Relaxed structures from a DFT study of an N dangling bond (backed by two Si) near the interface of Si3N4 on Si(001)

They can include metastable forms and reference structures, such as a clean host or a free molecule. Learned potentials proposed many of the starting structures, and made any amorphous part.

A reaction's end (H19N72Si163, net moment 1 μB), relaxed in r2SCAN:
254
Lattice="11.5491 0 0 0 11.5491 0 0.5542 0.4135 28.1478" pbc="T T T"
N 6.873 3.53 0.036
Si 6.557 8.95 0.023
N 11.417 5.016 0.11
N 6.572 10.64 0.141
H 0.081 6 0.232
N 4.043 3.925 0.47
N 4.166 0.23 0.585
Si 9.732 0.441 0.785
Si 9.925 4.551 0.966
Si 9.711 8.46 0.958
Si 2.485 3.448 1.139
Si 5.646 3.795 1.212
Si 2.561 11.527 1.245
Si 2.816 7.726 1.328
Si 5.654 11.412 1.414
Si 5.212 7.837 1.539
Si 9.969 2.357 2.223
Si 2.127 5.662 2.343
Si 9.765 6.385 2.383
Si 5.882 5.81 2.504
Si 9.635 10.184 2.496
Si 5.999 1.916 2.581
Si 2.168 9.636 2.583
Si 2.275 1.81 2.719
Si 5.715 9.671 2.934
Si 8.04 2.16 3.729
Si 0.185 6.049 3.696
Si 0.205 2.146 3.79
Si 7.87 6.048 3.77
Si 0.101 9.88 3.768
Si 3.966 5.771 3.887
Si 7.82 9.852 3.957
Si 4.155 1.934 4.061
Si 3.84 9.737 4.226
Si 0.181 4.11 5.115
Si 7.928 4.079 5.12
Si 0.166 7.922 5.145
Si 0.164 0.223 5.198
Si 7.895 0.272 5.232
Si 7.852 7.884 5.244
Si 4.048 3.93 5.307
Si 3.954 7.696 5.321
Si 4.007 0.123 5.499
Si 9.828 4.06 6.519
Si 9.809 0.181 6.603
Si 2.063 4.032 6.565
Si 6.022 4.033 6.564
Si 5.932 7.841 6.602
Si 2.021 7.85 6.612
Si 9.808 7.862 6.553
Si 2.012 0.204 6.689
Si 6.013 0.187 6.688
Si 9.811 2.152 7.919
Si 9.812 5.952 7.937
Si 5.976 2.148 7.982
Si 2.036 2.154 7.987
Si 2.054 5.934 7.958
Si 5.968 5.932 7.961
Si 2.068 9.771 7.975
Si 5.973 9.758 7.976
Si 9.807 9.771 7.953
Si 4.006 2.158 9.293
Si 7.909 2.153 9.315
Si 11.685 2.154 9.35
Si 11.71 5.938 9.336
Si 4.007 5.962 9.282
Si 7.889 5.953 9.311
Si 7.886 9.742 9.339
Si 4.019 9.776 9.304
Si 11.715 9.748 9.352
Si 4.016 0.188 10.59
Si 7.891 0.186 10.6
Si 11.717 0.179 10.625
Si 3.995 4.074 10.674
Si 7.88 4.068 10.71
Si 11.715 4.065 10.739
Si 4.013 7.849 10.694
Si 7.873 7.823 10.737
Si 11.728 7.823 10.746
Si 5.948 0.227 11.916
Si 2.105 0.208 11.954
Si 5.912 4.092 12.032
Si 9.798 11.675 11.965
Si 2.111 4.087 12.092
Si 9.796 4.078 12.088
Si 2.12 7.834 12.119
Si 5.917 7.83 12.092
Si 9.796 7.788 12.107
Si 2.147 2.109 13.345
Si 5.88 2.134 13.299
Si 9.806 2.065 13.261
Si 2.074 9.86 13.326
Si 5.978 9.87 13.264
Si 9.796 9.764 13.351
Si 5.881 5.916 13.55
Si 2.14 5.936 13.598
Si 9.801 5.923 13.589
Si 7.848 2.03 14.52
Si 11.731 2.031 14.589
Si 4.051 10.022 14.565
Si 7.857 9.737 14.67
Si 11.709 9.784 14.711
Si 4.029 2.206 14.783
Si 7.807 5.846 14.914
Si 11.762 5.932 14.983
Si 4.031 5.928 15.107
Si 7.848 11.724 15.902
Si 4.131 8.219 15.963
Si 11.639 11.734 16.013
Si 4.026 0.287 16.105
Si 7.872 3.746 16.074
Si 11.72 3.8 16.089
Si 7.775 7.864 16.139
Si 11.839 7.985 16.24
Si 4.004 3.818 16.568
H 9.589 9.788 17.093
Si 9.674 0.683 17.268
Si 9.803 3.156 17.28
Si 9.74 8.307 17.306
Si 2.371 8.68 17.384
Si 6.035 11.709 17.386
Si 2.009 11.798 17.383
Si 5.913 8.529 17.463
Si 6.179 3.223 17.646
Si 1.82 3.323 17.721
N 6.087 10.137 18.165
N 2.138 10.252 18.224
N 6.283 1.555 18.449
N 1.657 1.658 18.449
N 2.778 7.429 18.528
N 5.656 7.38 18.736
H 6.397 6.691 18.833
N 9.816 3.995 18.865
N 6.657 4.34 18.94
N 1.344 4.53 18.928
H 11.594 7.176 18.875
H 6.797 10.101 18.907
N 11.157 9.891 19.332
N 4.023 5.098 19.431
Si 4.18 6.832 19.408
Si 9.95 11.159 19.374
Si 1.36 7.332 19.525
Si 9.84 8.724 19.613
Si 8.236 4.069 19.67
Si 11.344 4.243 19.76
Si 1.261 10.159 19.761
Si 0.821 1.375 20.032
N 10.711 0.903 20.115
N 8.793 10.091 20.136
Si 6.423 1.688 20.222
Si 5.376 4.303 20.19
Si 2.474 4.891 20.267
H 10.097 1.63 20.466
N 1.641 8.738 20.519
N 7.829 2.625 20.607
N 5.109 2.705 20.697
N 0.544 2.929 20.659
N 1.651 11.549 20.749
N 1.748 6.337 20.805
H 4.011 10.271 20.871
N 9.324 7.766 20.979
H 6.173 8.693 21.007
N 8.406 5.053 21.078
N 4.154 7.176 21.178
N 10.964 5.059 21.265
N 5.993 0.56 21.5
Si 2.575 7.736 21.523
H 6.527 5.798 21.604
Si 8.388 9.23 21.627
N 5.786 5.111 21.662
Si 9.615 6.153 21.682
N 6.652 9.234 21.725
H 11.182 10.104 21.661
N 3.097 4.377 21.814
N 3.995 10.393 21.886
Si 11.265 3.473 22.045
Si 8.314 3.591 21.99
Si 4.883 1.789 22.155
Si 4.288 5.709 22.213
Si 2.643 11.466 22.233
Si 5.708 10.568 22.292
H 11.146 10.566 22.254
N 3.17 1.573 22.361
N 9.793 2.767 22.355
H 11.575 8.767 22.564
Si 2.506 3.103 22.838
N 11.306 7.924 23.067
N 2.409 8.075 23.11
N 0.827 3.054 23.23
N 8.966 9.517 23.27
N 9.282 6.407 23.412
N 8.006 3.798 23.697
N 5.446 2.021 23.815
Si 9.819 8.072 23.848
N 2.088 10.834 23.804
N 8.221 0.931 23.862
Si 9.123 2.378 23.88
N 4.225 5.943 23.92
Si 1.112 7.405 23.934
N 10.873 11.607 23.878
N 6.044 10.817 24.006
N 1.376 5.765 24.081
Si 9.321 11.113 24.184
H 4.42 7.915 24.27
Si 2.655 9.251 24.312
Si 6.601 0.871 24.443
N 3.097 3.518 24.374
H 0.607 5.24 24.482
Si 8.39 5.318 24.464
Si 2.835 5.187 24.745
N 4.289 8.822 24.707
Si 11.971 2.717 24.844
Si 0.732 11.531 24.751
N 7.043 6.295 24.889
Si 5.499 5.631 25.018
N 10.262 2.548 25.069
Si 4.475 2.782 25.065
N 1.416 8.396 25.331
Si 5.551 9.768 25.286
N 1.284 1.473 25.552
N 10.105 8.382 25.577
N 5.248 4.127 25.794
N 11.951 4.075 25.91
N 8.804 10.837 25.876
N 9.113 4.914 26.012
N 6.581 1.006 26.197
Si 10.304 3.751 26.236
N 11.983 10.671 26.171
N 3.929 1.726 26.322
N 6.982 8.833 26.295
Si 11.683 9.012 26.266
Si 6.768 7.07 26.444
Si 8.83 9.232 26.351
N 2.82 5.322 26.491
N 4.768 10.57 26.548
N 5.194 6.508 26.577
Si 2.303 1.705 26.931
Si 5.044 0.633 27.001
H 4.003 10.056 26.963
Si 8.012 11.929 27.024
Si 4.448 5.049 27.067
Si 1.422 4.562 27.158
H 10.224 3.283 27.627
Si 8.581 5.093 27.672
N 7.774 6.583 27.71
Si 12.03 11.045 27.825
N 9.034 1.321 27.926
N 2.061 3.173 27.95
H 2.981 8.321 28.048
N 11.614 9.217 28.05
N 2.046 11.888 28.023
H 7.763 2.975 28.117
H 8.381 7.317 28.068
N 8.84 8.994 28.071

A reaction's end (H19N72Si163, net moment 1 μB), relaxed in r2SCAN:
254
Lattice="11.5491 0 0 0 11.5491 0 0.5542 0.4135 28.1478" pbc="T T T"
N 6.859 3.528 0.03
Si 6.581 8.956 0.006
N 11.433 4.996 0.132
N 6.571 10.639 0.133
H 0.029 5.999 0.168
N 4.022 3.926 0.479
N 4.169 0.232 0.582
Si 9.726 0.451 0.774
Si 9.921 4.537 0.974
Si 9.718 8.463 0.964
Si 2.489 3.361 1.122
Si 5.637 3.785 1.208
H 2.251 6.554 1.17
Si 2.567 11.52 1.234
Si 2.958 8.009 1.25
Si 5.662 11.416 1.407
Si 5.295 7.847 1.561
Si 9.966 2.356 2.207
Si 9.743 6.379 2.36
Si 2.049 5.451 2.468
Si 5.881 5.79 2.5
Si 9.619 10.206 2.472
Si 6.001 1.915 2.579
Si 2.14 9.68 2.645
Si 2.27 1.772 2.739
Si 5.728 9.701 2.947
Si 8.043 2.162 3.725
Si 0.119 6.061 3.726
Si 0.189 2.141 3.789
Si 7.865 6.049 3.777
Si 11.603 9.882 3.787
Si 3.963 5.81 3.875
Si 7.834 9.854 3.965
Si 4.159 1.941 4.062
Si 3.86 9.754 4.247
Si 0.174 4.095 5.124
Si 7.923 4.078 5.117
Si 0.159 0.226 5.207
Si 7.894 0.277 5.233
Si 0.159 7.93 5.162
Si 7.845 7.888 5.245
Si 4.033 3.941 5.296
Si 3.938 7.714 5.333
Si 4.008 0.143 5.514
Si 9.814 4.063 6.526
Si 9.803 0.183 6.612
Si 2.057 4.039 6.569
Si 6.012 4.045 6.557
Si 5.926 7.843 6.606
Si 2.013 7.852 6.627
Si 9.796 7.862 6.565
Si 2.009 0.208 6.696
Si 6.018 0.195 6.697
Si 9.807 2.155 7.924
Si 9.808 5.953 7.945
Si 2.033 2.159 7.992
Si 5.967 2.159 7.982
Si 2.046 5.936 7.968
Si 5.961 5.937 7.964
Si 2.061 9.775 7.984
Si 5.966 9.761 7.98
Si 9.799 9.773 7.96
Si 4.001 2.162 9.299
Si 7.901 2.161 9.319
Si 11.705 5.938 9.345
Si 4.002 5.962 9.289
Si 7.881 5.953 9.316
Si 7.877 9.744 9.346
Si 4.014 9.78 9.311
Si 11.681 2.159 9.355
Si 11.709 9.751 9.359
Si 4.011 0.192 10.597
Si 7.883 0.192 10.602
Si 11.71 0.182 10.63
Si 3.991 4.077 10.683
Si 7.876 4.074 10.718
Si 11.711 4.068 10.749
Si 7.867 7.823 10.743
Si 4.008 7.851 10.701
Si 11.721 7.823 10.753
Si 5.944 0.23 11.922
Si 2.099 0.211 11.96
Si 5.908 4.093 12.039
Si 9.791 11.679 11.967
Si 2.107 4.087 12.101
Si 9.791 4.078 12.095
Si 2.114 7.836 12.125
Si 5.912 7.831 12.099
Si 9.79 7.789 12.112
Si 5.878 2.136 13.307
Si 9.802 2.065 13.267
Si 2.07 9.861 13.331
Si 5.973 9.873 13.27
Si 2.143 2.109 13.355
Si 9.79 9.765 13.355
Si 2.136 5.937 13.605
Si 5.878 5.916 13.557
Si 9.797 5.924 13.596
Si 7.846 2.029 14.523
Si 11.725 2.029 14.593
Si 4.047 10.024 14.568
Si 7.854 9.738 14.673
Si 11.703 9.786 14.714
Si 4.027 2.204 14.787
Si 7.804 5.846 14.919
Si 11.757 5.933 14.988
Si 4.027 5.929 15.113
Si 7.842 11.725 15.908
Si 4.128 8.221 15.967
Si 11.639 11.732 16.02
Si 4.022 0.286 16.113
Si 7.869 3.745 16.078
Si 11.719 3.798 16.094
Si 7.769 7.865 16.143
Si 11.836 7.986 16.244
Si 4.002 3.816 16.572
H 9.587 9.786 17.099
Si 9.67 0.68 17.269
Si 9.8 3.153 17.282
Si 9.736 8.305 17.306
Si 2.368 8.68 17.385
Si 6.032 11.707 17.386
Si 2.006 11.796 17.383
Si 5.91 8.531 17.466
Si 6.176 3.222 17.647
Si 1.819 3.321 17.722
N 6.084 10.136 18.172
N 2.141 10.25 18.229
N 6.282 1.554 18.452
N 1.659 1.657 18.454
N 2.776 7.427 18.531
N 5.655 7.38 18.74
H 6.396 6.69 18.833
N 9.815 3.993 18.868
N 6.656 4.338 18.943
N 1.344 4.529 18.93
H 11.59 7.173 18.881
H 6.811 10.102 18.899
N 11.156 9.888 19.335
N 4.023 5.096 19.435
Si 4.18 6.83 19.408
Si 9.95 11.156 19.372
Si 1.358 7.33 19.526
Si 9.841 8.72 19.612
Si 8.235 4.067 19.671
Si 11.343 4.241 19.759
Si 1.262 10.156 19.759
Si 0.819 1.373 20.03
N 10.71 0.898 20.119
N 8.793 10.087 20.137
Si 6.422 1.687 20.22
Si 5.376 4.301 20.192
Si 2.473 4.889 20.267
H 10.093 1.632 20.45
N 1.638 8.735 20.522
N 7.827 2.623 20.61
N 5.108 2.704 20.699
N 0.542 2.927 20.659
N 1.747 6.334 20.807
N 1.649 11.546 20.751
H 4.007 10.258 20.873
N 9.326 7.762 20.982
H 6.176 8.693 20.999
N 8.404 5.051 21.081
N 4.155 7.173 21.181
N 10.964 5.057 21.267
N 5.992 0.558 21.5
Si 2.575 7.733 21.52
H 6.525 5.796 21.606
Si 8.388 9.226 21.624
N 5.786 5.107 21.667
Si 9.613 6.149 21.681
N 6.651 9.229 21.724
H 11.186 10.091 21.66
N 3.096 4.375 21.817
N 3.993 10.389 21.886
Si 11.262 3.471 22.042
Si 8.31 3.589 21.992
Si 4.882 1.786 22.152
Si 4.287 5.707 22.213
Si 2.641 11.463 22.229
Si 5.708 10.565 22.286
H 11.146 10.55 22.255
N 3.17 1.569 22.364
N 9.791 2.768 22.359
H 11.577 8.752 22.548
Si 2.505 3.1 22.836
N 11.309 7.918 23.067
N 2.412 8.069 23.11
N 0.826 3.051 23.228
N 8.965 9.511 23.27
N 9.28 6.403 23.415
N 8.003 3.794 23.702
N 5.445 2.02 23.814
Si 9.821 8.068 23.843
N 2.087 10.829 23.803
N 8.22 0.929 23.859
Si 9.122 2.375 23.88
N 4.225 5.938 23.925
Si 1.115 7.402 23.932
N 10.87 11.602 23.872
N 6.045 10.814 24.002
N 1.378 5.762 24.082
Si 9.318 11.109 24.177
H 4.423 7.912 24.266
Si 2.657 9.248 24.307
Si 6.601 0.868 24.437
N 3.094 3.513 24.376
H 0.605 5.234 24.47
Si 8.392 5.313 24.467
Si 2.833 5.181 24.746
N 4.291 8.817 24.708
Si 0.728 11.522 24.743
Si 11.969 2.711 24.838
N 7.044 6.287 24.9
Si 5.498 5.625 25.023
N 10.263 2.542 25.069
Si 4.474 2.778 25.062
N 1.423 8.39 25.332
Si 5.553 9.764 25.281
N 1.28 1.464 25.545
N 10.113 8.375 25.575
N 5.242 4.122 25.801
N 11.954 4.069 25.904
N 8.803 10.834 25.87
N 9.117 4.907 26.017
N 6.58 1.001 26.192
Si 10.308 3.741 26.239
N 11.977 10.665 26.168
N 3.928 1.716 26.317
N 6.986 8.828 26.298
Si 11.689 9.006 26.264
Si 8.841 9.229 26.342
N 2.815 5.316 26.496
Si 6.77 7.063 26.45
N 4.77 10.563 26.548
N 5.194 6.503 26.589
Si 2.302 1.683 26.916
H 3.966 10.073 26.917
Si 5.048 0.627 26.995
Si 8.015 11.931 27.018
Si 4.441 5.045 27.069
Si 1.419 4.549 27.156
H 10.255 3.276 27.628
Si 8.581 5.086 27.676
N 7.777 6.58 27.72
Si 12.025 11.042 27.821
N 9.032 1.332 27.908
N 2.054 3.148 27.94
N 2.054 11.869 28.014
H 7.754 2.974 28.112
H 8.399 7.314 28.055
N 8.856 8.994 28.061
N 11.63 9.209 28.053

A reaction's end (H19N72Si163, net moment 1 μB), relaxed in r2SCAN:
254
Lattice="11.5491 0 0 0 11.5491 0 0.5542 0.4135 28.1478" pbc="T T T"
N 6.86 3.531 0.029
Si 6.56 8.951 0.044
N 11.4 5.03 0.091
N 6.557 10.639 0.125
H 0.106 5.993 0.272
N 4.037 3.936 0.467
N 4.158 0.224 0.574
Si 9.714 0.46 0.799
Si 9.921 4.559 0.977
Si 9.716 8.469 0.974
Si 2.479 3.463 1.147
Si 5.641 3.8 1.215
Si 2.55 11.522 1.24
Si 2.812 7.727 1.327
Si 5.646 11.416 1.414
Si 5.208 7.835 1.545
Si 9.966 2.371 2.217
Si 2.123 5.667 2.344
Si 9.767 6.391 2.375
Si 5.883 5.81 2.508
Si 9.63 10.208 2.484
Si 5.991 1.919 2.578
Si 2.162 9.64 2.577
Si 2.266 1.808 2.706
Si 5.715 9.679 2.93
Si 8.035 2.165 3.725
Si 0.182 6.058 3.701
Si 0.199 2.151 3.789
Si 7.871 6.053 3.771
Si 0.097 9.887 3.767
Si 3.964 5.775 3.887
Si 7.823 9.851 3.953
Si 4.144 1.933 4.056
Si 3.838 9.737 4.221
Si 0.18 4.112 5.11
Si 7.927 4.082 5.116
Si 0.164 7.929 5.141
Si 0.162 0.227 5.194
Si 7.891 0.273 5.226
Si 7.85 7.889 5.241
Si 4.044 3.931 5.301
Si 3.947 7.703 5.319
Si 4.002 0.125 5.494
Si 9.825 4.063 6.516
Si 9.806 0.183 6.601
Si 2.059 4.035 6.563
Si 6.017 4.035 6.56
Si 5.928 7.842 6.599
Si 2.018 7.85 6.613
Si 9.807 7.863 6.553
Si 2.009 0.206 6.688
Si 6.01 0.19 6.685
Si 9.809 2.155 7.916
Si 9.81 5.953 7.936
Si 2.035 2.157 7.985
Si 5.974 2.151 7.979
Si 2.05 5.936 7.958
Si 5.965 5.935 7.958
Si 2.064 9.771 7.974
Si 5.969 9.759 7.973
Si 9.803 9.772 7.951
Si 4.004 2.159 9.293
Si 7.906 2.154 9.315
Si 11.683 2.155 9.348
Si 11.708 5.936 9.337
Si 4.005 5.961 9.283
Si 7.884 5.953 9.31
Si 7.881 9.743 9.339
Si 4.016 9.779 9.304
Si 11.713 9.749 9.351
Si 4.014 0.19 10.592
Si 7.888 0.188 10.601
Si 11.713 0.18 10.625
Si 3.995 4.075 10.678
Si 7.878 4.071 10.712
Si 11.712 4.066 10.741
Si 7.869 7.823 10.738
Si 11.724 7.821 10.745
Si 4.011 7.85 10.696
Si 5.947 0.228 11.919
Si 2.101 0.209 11.955
Si 5.911 4.09 12.038
Si 9.795 11.676 11.965
Si 2.109 4.085 12.094
Si 9.794 4.076 12.09
Si 2.116 7.836 12.119
Si 5.915 7.833 12.096
Si 9.793 7.788 12.106
Si 2.144 2.107 13.35
Si 5.88 2.132 13.308
Si 9.804 2.064 13.264
Si 2.072 9.86 13.327
Si 5.974 9.874 13.272
Si 9.793 9.762 13.352
Si 2.139 5.936 13.599
Si 5.879 5.917 13.555
Si 9.799 5.923 13.591
Si 7.851 2.026 14.524
Si 11.726 2.029 14.59
Si 4.046 10.025 14.569
Si 7.859 9.742 14.673
Si 11.706 9.783 14.71
Si 4.026 2.199 14.786
Si 7.808 5.849 14.917
Si 11.761 5.931 14.983
Si 4.026 5.93 15.111
Si 7.846 11.724 15.916
Si 4.124 8.224 15.97
Si 11.643 11.73 16.016
Si 4.016 0.285 16.119
Si 7.868 3.746 16.074
Si 11.721 3.798 16.092
Si 7.768 7.869 16.144
Si 11.841 7.983 16.242
Si 4 3.812 16.568
H 9.606 9.79 17.123
Si 9.681 0.687 17.272
Si 9.8 3.161 17.277
Si 9.74 8.303 17.3
Si 2.363 8.681 17.391
Si 6.029 11.706 17.386
Si 1.997 11.793 17.39
Si 5.909 8.534 17.466
Si 6.176 3.223 17.642
Si 1.815 3.318 17.725
N 6.076 10.138 18.18
N 2.119 10.251 18.249
N 1.637 1.649 18.47
N 6.283 1.555 18.453
N 2.777 7.433 18.541
N 5.661 7.383 18.745
H 6.39 6.677 18.811
N 9.814 4.001 18.869
N 6.658 4.34 18.942
N 1.345 4.53 18.937
H 11.588 7.183 18.895
H 6.811 10.102 18.898
N 4.026 5.103 19.436
Si 4.184 6.837 19.409
N 11.14 9.893 19.401
Si 9.928 11.161 19.382
Si 1.361 7.332 19.533
Si 9.824 8.712 19.607
Si 8.236 4.07 19.667
Si 11.34 4.251 19.756
Si 1.256 10.154 19.781
Si 0.796 1.373 20.037
N 8.76 10.079 20.117
N 10.682 0.874 20.2
Si 6.425 1.689 20.213
Si 5.38 4.307 20.188
Si 2.478 4.896 20.263
H 10.062 1.652 20.398
N 1.643 8.736 20.536
N 7.836 2.62 20.606
N 5.116 2.71 20.699
N 0.515 2.927 20.653
N 1.748 6.335 20.815
N 1.615 11.545 20.788
H 4.011 10.253 20.872
N 9.308 7.762 20.983
H 6.151 8.681 21.019
N 8.403 5.048 21.083
N 4.159 7.177 21.185
N 10.96 5.065 21.269
N 6.001 0.564 21.502
Si 2.58 7.729 21.528
H 6.526 5.8 21.606
Si 8.367 9.221 21.603
H 11.133 10.142 21.631
N 5.789 5.108 21.666
Si 9.605 6.151 21.683
N 6.638 9.225 21.732
N 3.098 4.378 21.812
N 3.998 10.397 21.883
Si 11.257 3.483 22.041
Si 8.31 3.586 21.989
Si 4.894 1.798 22.154
Si 4.292 5.709 22.213
Si 2.661 11.476 22.226
Si 5.711 10.574 22.289
N 3.18 1.577 22.36
N 9.793 2.769 22.375
H 11.568 8.764 22.504
Si 2.513 3.108 22.834
H 11.03 11.549 22.821
N 11.305 7.947 23.059
N 2.41 8.083 23.113
N 0.828 3.038 23.215
N 8.969 9.533 23.243
N 9.284 6.41 23.417
N 7.998 3.802 23.701
N 5.447 2.032 23.815
Si 9.819 8.072 23.842
N 2.099 10.842 23.803
N 10.891 11.54 23.833
N 8.227 0.939 23.858
Si 9.113 2.407 23.898
N 4.223 5.948 23.917
Si 1.109 7.425 23.935
N 6.058 10.821 24.001
N 1.366 5.783 24.088
H 4.437 7.923 24.239
Si 9.233 11.078 24.187
Si 2.67 9.25 24.315
Si 6.593 0.88 24.443
N 3.088 3.527 24.374
H 0.602 5.269 24.518
Si 8.389 5.319 24.476
Si 2.831 5.2 24.746
N 4.304 8.824 24.69
Si 11.989 2.743 24.839
Si 0.806 11.541 24.781
N 7.044 6.297 24.888
Si 5.497 5.639 25.02
N 10.282 2.513 25.069
Si 4.472 2.794 25.068
N 1.41 8.431 25.328
Si 5.561 9.769 25.285
N 1.298 1.487 25.537
N 10.101 8.391 25.564
N 5.242 4.138 25.793
N 11.949 4.085 25.9
N 8.814 10.834 25.863
N 9.113 4.881 26.01
N 6.581 1.007 26.188
Si 10.308 3.723 26.248
N 11.902 10.71 26.152
N 3.929 1.73 26.315
N 6.986 8.838 26.284
Si 11.67 9.033 26.267
Si 6.771 7.074 26.445
Si 8.823 9.222 26.36
N 2.816 5.336 26.487
N 4.753 10.578 26.521
N 5.194 6.519 26.571
Si 2.31 1.718 26.942
Si 5.04 0.633 27.001
H 4.038 10.038 26.991
Si 8.005 11.938 27.033
Si 4.444 5.062 27.072
Si 1.417 4.576 27.159
H 10.266 3.257 27.631
Si 8.584 5.082 27.679
N 7.792 6.582 27.691
Si 12.003 11.075 27.83
N 9.037 1.331 27.901
N 2.058 3.183 27.939
H 2.986 8.325 28.044
N 11.605 9.245 28.034
N 2.041 11.885 27.998
H 7.755 2.976 28.123
H 8.384 7.311 28.078
N 8.842 9 28.07
